Relaxed structures: P42/mnm MgSb2O6(100) on P42/mnm MgF2(100)

1 cell of MgSb2O6(100) on 3 of MgF2(100), with [010] along [010]; the film is strained by −1.4% and −1.9% in the plane and +1.8% along its normal. The learned potential PET-MAD placed the film on the substrate, for up to three pairs of terminations. DFT then relaxed up to 6 Å on each side of the interface, with the rest of the substrate held and the rest of the film rigid, and the same atoms of each slab alone.

The interface (48 F, 32 Mg, 48 O and 16 Sb atoms), relaxed in r2SCAN+rVV10:
144
Lattice="0 4.5863 0 -9.08 0 0 0 0 50.4" pbc="T T F"
F -6.054 1.638 6.581
F -3.028 1.638 6.581
F -0.001 1.638 6.581
Mg -7.567 2.237 7.563
Mg -4.541 2.237 7.563
Mg -1.514 2.237 7.563
F -6.054 3.308 8.41
F -3.027 3.308 8.41
F 0 3.308 8.41
F -7.567 0.953 9.023
F -4.541 0.953 9.023
F -1.514 0.953 9.023
Mg -6.054 0.003 9.901
Mg -3.027 0.003 9.901
Mg -0.001 0.003 9.901
F -7.567 3.659 10.789
F -4.54 3.659 10.789
F -1.514 3.659 10.789
F -6.053 1.375 11.31
F -3.027 1.375 11.31
F 0 1.375 11.31
Mg -7.567 2.293 12.21
Mg -4.54 2.293 12.21
Mg -1.513 2.293 12.21
F -6.053 3.198 13.115
F -3.027 3.198 13.115
F 0 3.198 13.115
F -7.567 0.905 13.599
F -4.54 0.905 13.599
F -1.513 0.905 13.599
Mg -6.053 0 14.504
Mg -3.027 0 14.504
Mg 0 0 14.504
F -7.567 3.682 15.408
F -4.54 3.682 15.408
F -1.513 3.682 15.408
F -6.053 1.388 15.892
F -3.027 1.388 15.892
F 0 1.388 15.892
Mg -7.567 2.293 16.797
Mg -4.54 2.293 16.797
Mg -1.513 2.293 16.797
F -6.053 3.198 17.702
F -3.027 3.198 17.702
F 0 3.198 17.702
F -7.567 0.905 18.185
F -4.54 0.905 18.185
F -1.513 0.905 18.185
Mg -6.053 0 19.09
Mg -3.027 0 19.09
Mg 0 0 19.09
F -7.567 3.685 20.009
F -4.538 3.682 20.008
F -1.516 3.682 20.008
F -9.075 1.394 20.485
F -6.06 1.394 20.485
F -3.027 1.387 20.486
Mg -7.567 2.309 21.415
Mg -4.548 2.284 21.395
Mg -1.507 2.284 21.395
F -6.038 3.198 22.327
F -3.027 3.16 22.332
F -0.017 3.198 22.327
F -7.567 0.906 22.782
F -4.537 0.859 22.771
F -1.518 0.859 22.77
Mg -9.06 0.022 23.73
Mg -6.075 0.022 23.73
Mg -3.027 0.01 23.663
F -4.499 3.608 24.637
F -1.556 3.608 24.637
F -7.568 3.671 24.601
O -3.028 1.32 25.203
O -5.965 1.368 25.169
O -0.091 1.368 25.169
Mg -7.568 2.25 26.009
Sb -4.571 2.161 26.145
Sb -1.485 2.161 26.145
O -3.028 3.143 26.929
O -5.992 3.226 26.989
O -0.064 3.226 26.99
O -7.568 0.869 27.619
O -4.551 0.882 27.63
O -1.505 0.882 27.63
Sb -6.046 4.516 28.484
Mg -3.028 4.475 28.515
Sb -0.01 4.516 28.485
O -7.568 3.586 29.344
O -4.589 3.547 29.398
O -1.467 3.548 29.4
O -6.019 1.259 29.954
O -3.027 1.294 29.996
O -0.037 1.259 29.955
Mg -7.568 2.207 30.861
Sb -4.556 2.207 30.86
Sb -1.499 2.208 30.863
O -3.03 3.106 31.747
O -6.021 3.136 31.784
O -0.036 3.136 31.786
O -7.571 0.814 32.344
O -4.577 0.843 32.304
O -1.482 0.844 32.308
Sb -6.039 4.502 33.228
Mg -3.029 4.5 33.23
Sb -0.017 4.5 33.231
O -7.566 3.602 34.115
O -4.575 3.573 34.152
O -1.48 3.573 34.155
O -6.019 1.281 34.672
O -3.026 1.311 34.709
O -0.035 1.279 34.675
Mg -7.568 2.207 35.597
Sb -4.556 2.207 35.596
Sb -1.499 2.208 35.598
O -6.021 3.136 36.52
O -3.03 3.106 36.483
O -0.036 3.136 36.522
O -4.577 0.843 37.04
O -1.482 0.844 37.043
O -7.571 0.814 37.079
Sb -6.039 4.502 37.964
Mg -3.029 4.5 37.965
Sb -0.017 4.5 37.967
O -7.567 3.583 38.832
O -1.483 3.55 38.871
O -4.574 3.55 38.871
O -6.015 1.248 39.446
O -0.042 1.248 39.448
O -3.029 1.299 39.483
Mg -7.569 2.182 40.322
Sb -4.551 2.224 40.349
Sb -1.506 2.224 40.349
O -6.052 3.205 41.184
O -3.028 3.187 41.217
O -0.007 3.207 41.184
O -4.601 0.988 41.883
O -1.456 0.988 41.883
O -7.568 0.946 42.005
Sb -6.031 4.416 42.711
Sb -0.026 4.418 42.711
Mg -3.03 4.481 42.837
O -7.569 3.662 43.687
O -4.645 3.884 43.82
O -1.413 3.889 43.822

The strained slab of P42/mnm MgSb2O6(100) alone (8 Mg, 48 O and 16 Sb atoms), relaxed in r2SCAN+rVV10:
72
Lattice="0 4.5863 0 -9.08 0 0 0 0 32" pbc="T T F"
O -5.944 1.606 6.601
O -0.112 1.605 6.602
O -3.028 1.346 6.768
Mg -7.568 2.202 7.582
Sb -4.561 2.128 7.712
Sb -1.495 2.128 7.713
O -3.028 3.246 8.413
O -5.986 3.285 8.547
O -0.071 3.285 8.547
O -7.569 0.893 9.203
O -4.554 0.922 9.238
O -1.503 0.922 9.238
Sb -6.046 4.522 10.071
Mg -3.028 4.485 10.091
Sb -0.011 4.522 10.072
O -7.568 3.596 10.933
O -4.583 3.55 10.978
O -1.473 3.55 10.98
O -6.021 1.262 11.545
O -0.036 1.262 11.546
O -3.027 1.296 11.586
Mg -7.568 2.213 12.448
Sb -4.556 2.213 12.447
Sb -1.499 2.214 12.449
O -3.03 3.112 13.334
O -6.021 3.143 13.371
O -0.036 3.142 13.373
O -7.571 0.82 13.93
O -4.577 0.849 13.891
O -1.482 0.85 13.894
Sb -6.039 4.508 14.815
Mg -3.029 4.506 14.816
Sb -0.017 4.506 14.818
O -7.566 3.608 15.702
O -4.575 3.579 15.739
O -1.48 3.579 15.742
O -6.019 1.287 16.258
O -3.026 1.317 16.296
O -0.035 1.285 16.261
Mg -7.568 2.213 17.184
Sb -4.556 2.213 17.183
Sb -1.499 2.214 17.185
O -6.021 3.143 18.106
O -3.03 3.112 18.07
O -0.036 3.142 18.108
O -4.577 0.849 18.627
O -1.482 0.85 18.63
O -7.571 0.82 18.666
Sb -6.039 4.508 19.551
Mg -3.029 4.506 19.552
Sb -0.017 4.506 19.554
O -7.567 3.589 20.418
O -4.574 3.556 20.457
O -1.483 3.556 20.458
O -6.015 1.254 21.032
O -0.042 1.254 21.034
O -3.029 1.305 21.07
Mg -7.569 2.188 21.909
Sb -4.551 2.231 21.936
Sb -1.506 2.23 21.936
O -6.052 3.211 22.77
O -3.028 3.193 22.804
O -0.007 3.213 22.771
O -4.601 0.994 23.47
O -1.456 0.994 23.47
O -7.568 0.952 23.592
Sb -6.031 4.422 24.297
Sb -0.026 4.424 24.298
Mg -3.03 4.487 24.424
O -7.569 3.668 25.274
O -4.645 3.89 25.407
O -1.413 3.895 25.409
